Relaxed surfaces of MgCaSeTe (P21/m)

Miller indices refer to the conventional cell with roughly a = 7.2 Å, b = 4.2 Å, c = 7.2 Å, beta = 109.5°. A slab's termination, or an adsorbate's site, needn't be the most stable one. Unless it was free, the lattice is the bulk crystal's, which may come from another functional.

A (10-1) slab (6 Ca, 6 Mg, 6 Se and 6 Te atoms), relaxed in r2SCAN+rVV10:
24
Lattice="4.1765 0 0 0 8.3756 0 0 0 29.9616" pbc="T T F"
Te 1.044 2.984 7.32
Ca 3.132 5.359 7.604
Se 1.044 7.478 7.716
Mg 3.132 0.973 7.894
Mg 1.044 7.403 10.425
Se 3.132 0.949 10.541
Ca 1.044 3.035 10.509
Te 3.132 5.313 10.633
Te 1.044 7.231 13.399
Ca 3.132 1.164 13.491
Se 1.044 3.264 13.57
Mg 3.132 5.143 13.619
Mg 1.044 3.235 16.343
Se 3.132 5.114 16.391
Ca 1.044 7.214 16.471
Te 3.132 1.147 16.563
Te 1.044 3.065 19.328
Se 1.044 7.429 19.421
Mg 3.132 0.975 19.537
Ca 3.132 5.344 19.453
Mg 1.044 7.406 22.068
Se 3.132 0.9 22.245
Ca 1.044 3.019 22.357
Te 3.132 5.394 22.641

A (10-1) slab (6 Ca, 6 Mg, 6 Se and 6 Te atoms), relaxed in r2SCAN+rVV10:
24
Lattice="4.1765 0 0 0 8.3756 0 0 0 29.9834" pbc="T T F"
Te 3.132 1.191 7.418
Se 3.132 5.152 7.553
Ca 1.044 7.253 7.653
Mg 1.044 3.27 7.758
Mg 3.132 0.948 10.464
Te 1.044 3.016 10.544
Ca 3.132 5.342 10.496
Se 1.044 7.459 10.592
Se 3.132 0.943 13.406
Mg 1.044 7.455 13.423
Ca 1.044 3.056 13.609
Te 3.132 5.356 13.579
Ca 3.132 1.134 16.374
Te 1.044 7.208 16.404
Se 1.044 3.246 16.577
Mg 3.132 5.11 16.561
Te 3.132 1.173 19.439
Se 3.132 5.106 19.391
Mg 1.044 3.241 19.519
Ca 1.044 7.222 19.487
Mg 3.132 0.919 22.225
Ca 3.132 5.312 22.33
Se 1.044 7.412 22.43
Te 1.044 2.998 22.565

A (111) slab (8 Ca, 8 Mg, 8 Se and 8 Te atoms), relaxed in r2SCAN+rVV10 with the first 16 atoms held:
32
Lattice="8.3614 0 0 0.0046 8.3627 0 0 0 24.0535" pbc="T T F"
Mg 3.025 1.065 10.487
Se 1.045 3.018 10.467
Te 5.234 3.026 10.479
Ca 3.055 5.204 10.477
Mg 7.423 1.02 10.609
Ca 7.397 5.243 10.619
Se 1.046 7.429 10.629
Te 5.219 7.421 10.617
Te 3.147 0.941 13.436
Se 7.32 0.933 13.424
Ca 0.969 3.119 13.434
Mg 0.943 7.343 13.445
Ca 5.311 3.159 13.576
Te 3.132 5.337 13.575
Se 7.321 5.345 13.586
Mg 5.341 7.298 13.566
Te 7.328 5.099 7.368
Te 7.309 1.173 7.456
Se 3.098 5.089 7.543
Ca 5.136 7.315 7.565
Se 3.098 1.161 7.708
Mg 5.078 3.152 7.717
Ca 1.103 7.34 7.691
Mg 1.145 3.114 7.822
Mg 7.221 5.248 16.231
Mg 3.288 5.21 16.336
Se 5.268 7.202 16.345
Ca 7.264 1.023 16.362
Ca 3.23 1.048 16.488
Se 5.268 3.274 16.51
Te 1.057 7.19 16.597
Te 1.038 3.264 16.685
